Relaxed point defects in WZr15N16O9 (R3)

Each is one defect in a periodic cell, named by the atoms that it adds and removes. Nearby atoms may have rearranged, and its site needn't be the most stable one. Unless it was free, the lattice is the bulk crystal's, which may come from another functional.

One N vacancy (N31O18W2Zr30), relaxed in PBEsol:
81
Lattice="7.128 -4.1153 5.8193 -7.128 -4.1153 5.8193 0 -8.2307 -5.8193" pbc="T T T"
W 0 -8.231 -5.455
Zr -0.306 -10.327 -2.725
Zr 1.969 -7.448 -2.725
Zr -1.662 -6.917 -2.725
O 1.715 -9.547 -2.374
O -1.998 -9.058 -2.374
O 0.283 -6.087 -2.374
O -3.476 -10.577 -0.71
O 3.77 -10.068 -0.71
O -0.294 -4.047 -0.71
N -0.214 -10.181 -0.504
N 1.796 -7.441 -0.504
N -1.582 -7.07 -0.504
Zr 1.749 -9.501 -0.105
Zr -1.975 -9.11 -0.105
Zr 0.226 -6.081 -0.105
O 1.938 -11.569 0.649
O -3.86 -8.24 0.649
O 1.922 -4.883 0.649
N 5.475 -11.491 1.004
N -5.561 -11.342 1.004
N 0.086 -1.859 1.004
N -1.549 -9.194 1.968
N 1.609 -9.091 1.968
N -0.059 -6.408 1.968
O -0.295 -12.281 2.184
O 3.655 -6.461 2.184
O -3.36 -5.95 2.184
N -3.275 -12.375 2.267
N 5.227 -8.995 2.267
N -1.952 -3.322 2.267
Zr 1.543 -11.094 2.712
Zr -3.251 -8.135 2.712
Zr 1.709 -5.463 2.712
Zr 0.24 -14.299 2.78
Zr -5.375 -5.405 2.78
Zr 5.135 -4.988 2.78
Zr -1.835 -11.016 3.096
Zr 3.33 -8.427 3.096
Zr -1.494 -5.249 3.096
W 0 -8.231 3.393
O 1.944 -13.119 3.566
O -5.206 -7.47 3.566
O 3.262 -4.103 3.566
N 3.354 -10.583 3.658
N -3.714 -9.959 3.658
N 0.36 -4.15 3.658
N 0.083 -10.208 3.85
N -1.754 -7.314 3.85
N 1.671 -7.17 3.85
N -0.056 -14.622 4.845
N 5.563 -5.083 4.845
N -5.507 -4.986 4.845
N -1.958 -11.552 5.193
N 3.855 -8.265 5.193
N -1.898 -4.874 5.193
N 0 -8.231 5.35
Zr 1.701 -13.727 5.632
Zr -5.61 -6.955 5.632
Zr 3.91 -4.01 5.632
Zr -3.611 -10.351 5.7
Zr 3.642 -10.297 5.7
Zr -0.031 -4.043 5.7
Zr -1.477 -13.467 6.006
Zr -0.323 -10.258 5.971
Zr 1.917 -7.497 5.971
Zr -1.594 -6.937 5.971
Zr 5.274 -6.891 6.006
Zr -3.797 -4.333 6.006
O 1.769 -9.657 6.391
O -2.119 -9.049 6.391
O 0.351 -5.986 6.391
N 0.373 -12.412 6.573
N -3.808 -6.463 6.573
N 3.435 -5.817 6.573
N -0.235 -10.195 8.212
N 1.819 -7.453 8.212
N -1.583 -7.045 8.212
Zr -0.035 -12.276 8.591
Zr -3.486 -6.178 8.591
Zr 3.521 -6.238 8.591
